Relaxed crystal structures

SrCa3O4 (Pm-3m), relaxed in r2SCAN:
{"group": "Pm-3m", "cell": {"a": 4.901}, "sites": [["Sr", "1a", 0, 0, 0], ["Ca", "3c", 0, 0.5, 0.5], ["O", "1b", 0.5, 0.5, 0.5], ["O", "3d", 0.5, 0, 0]]}
